Relaxed surfaces of MgCa3Te4 (R-3m)

Miller indices refer to the conventional cell with roughly a = 4.5 Å, c = 43.1 Å. A slab's termination, or an adsorbate's site, needn't be the most stable one. Unless it was free, the lattice is the bulk crystal's, which may come from another functional.

A (01-18) slab (12 Ca, 4 Mg and 16 Te atoms), relaxed in r2SCAN:
32
Lattice="4.4318 0 0 0 17.7681 0 0 0 24.6463" pbc="T T F"
Te 0 4.561 7.432
Te 0 17.758 7.429
Te 0 13.155 7.541
Ca 2.216 2.274 7.628
Te 0 9.104 7.71
Ca 2.216 15.48 7.688
Ca 2.216 6.819 7.766
Mg 2.216 11.152 8.003
Ca 0 0.038 10.649
Ca 0 4.571 10.632
Te 2.216 2.303 10.727
Mg 0 8.899 10.666
Ca 0 13.274 10.726
Te 2.216 10.989 10.838
Te 2.216 15.545 10.788
Te 2.216 6.851 10.871
Te 0 4.65 13.808
Te 0 8.788 13.776
Te 0 0.094 13.859
Ca 2.216 2.365 13.921
Te 0 13.336 13.92
Mg 2.216 6.74 13.98
Ca 2.216 11.068 14.015
Ca 2.216 15.601 13.997
Mg 0 4.487 16.643
Te 2.216 6.535 16.936
Ca 0 8.82 16.88
Ca 0 0.159 16.958
Ca 0 13.365 17.018
Te 2.216 2.484 17.105
Te 2.216 11.078 17.215
Te 2.216 15.649 17.217

A (0 1 -1 11) slab (24 Ca, 8 Mg and 32 Te atoms), relaxed in r2SCAN:
64
Lattice="8.8636 0 0 2.2159 20.2237 0 0 0 26.0456" pbc="T T F"
Te 2.237 2.27 7.686
Te 6.627 2.268 7.685
Mg 8.864 0.895 8.118
Ca 8.862 4.454 8.238
Ca 4.433 4.413 8.26
Te 2.227 6.691 8.416
Te 6.636 6.689 8.42
Ca 4.433 8.845 8.991
Ca 8.862 8.839 8.983
Te 2.214 11.098 9.107
Te 6.649 11.1 9.12
Ca 4.415 13.257 9.649
Ca 8.881 13.258 9.651
Te 2.216 15.524 10.041
Te 6.648 15.462 10.013
Te 2.215 19.491 10.382
Te 6.647 19.445 10.536
Mg 4.525 17.419 10.571
Mg 8.77 17.419 10.57
Ca 2.308 1.614 10.799
Ca 6.555 1.613 10.795
Te 8.863 3.83 11.303
Te 4.432 3.887 11.319
Ca 2.198 6.113 11.572
Ca 6.665 6.113 11.592
Te 4.433 8.351 12.068
Te 8.862 8.361 12.066
Ca 2.219 10.586 12.33
Ca 6.644 10.565 12.299
Te 4.452 12.838 12.696
Te 8.842 12.835 12.696
Mg 2.214 14.891 13.018
Mg 6.649 14.873 13.027
Te 8.885 16.929 13.349
Te 4.411 16.927 13.35
Ca 2.22 19.199 13.746
Ca 6.644 19.179 13.716
Te 2.215 1.19 13.977
Te 6.649 1.18 13.979
Ca 4.45 3.428 14.474
Ca 8.846 3.428 14.453
Te 2.216 5.654 14.727
Te 6.648 5.711 14.743
Ca 4.34 7.927 15.247
Ca 8.956 7.928 15.25
Te 2.216 10.32 15.509
Mg 4.338 12.346 15.475
Mg 8.957 12.345 15.476
Te 6.648 10.273 15.664
Te 6.647 14.24 16.004
Te 2.216 14.303 16.033
Ca 4.449 16.508 16.397
Ca 8.846 16.507 16.395
Te 2.214 18.664 16.926
Te 6.649 18.667 16.939
Ca 2.215 0.696 17.055
Ca 6.649 0.702 17.063
Te 4.421 2.85 17.63
Te 8.875 2.851 17.626
Ca 2.214 5.128 17.786
Ca 6.649 5.087 17.807
Mg 6.647 8.646 17.927
Te 4.411 7.271 18.359
Te 8.884 7.273 18.361

A (01-15) slab (18 Ca, 6 Mg and 24 Te atoms), relaxed in r2SCAN:
48
Lattice="8.8636 0 0 2.2159 15.8705 0 0 0 25.5574" pbc="T T F"
Te 4.489 13.683 8.019
Te 8.798 13.672 8.052
Mg 2.207 14.952 8.407
Ca 2.224 11.501 8.573
Ca 6.635 11.531 8.599
Te 4.439 9.304 8.721
Te 8.855 9.314 8.698
Ca 2.203 7.171 9.303
Ca 6.661 7.168 9.311
Te 8.866 4.934 9.569
Te 4.432 4.977 9.565
Ca 2.281 2.833 10.209
Ca 6.591 2.834 10.2
Te 4.442 0.568 10.564
Te 8.872 0.68 10.563
Mg 4.624 14.308 10.892
Mg 8.696 14.294 10.955
Te 2.212 12.343 11.594
Te 6.646 12.266 11.636
Ca 8.89 10.05 11.823
Ca 4.403 10.05 11.892
Te 2.207 7.811 12.328
Te 6.656 7.824 12.326
Ca 4.432 5.615 12.779
Ca 8.864 5.615 12.779
Te 2.208 3.405 13.231
Te 6.656 3.418 13.229
Ca 4.461 1.179 13.665
Ca 8.837 1.179 13.734
Te 4.433 14.835 13.921
Te 8.868 14.758 13.963
Mg 2.384 12.806 14.602
Mg 6.455 12.793 14.666
Te 8.855 10.549 14.995
Te 4.422 10.662 14.994
Ca 6.583 8.396 15.349
Ca 2.272 8.395 15.357
Te 4.432 6.253 15.992
Te 8.861 6.295 15.989
Ca 2.203 4.062 16.246
Ca 6.661 4.059 16.254
Te 4.425 1.925 16.836
Te 8.873 1.916 16.86
Ca 4.444 15.569 16.958
Ca 8.856 15.599 16.984
Mg 8.872 12.148 17.15
Te 2.281 13.428 17.506
Te 6.591 13.417 17.539
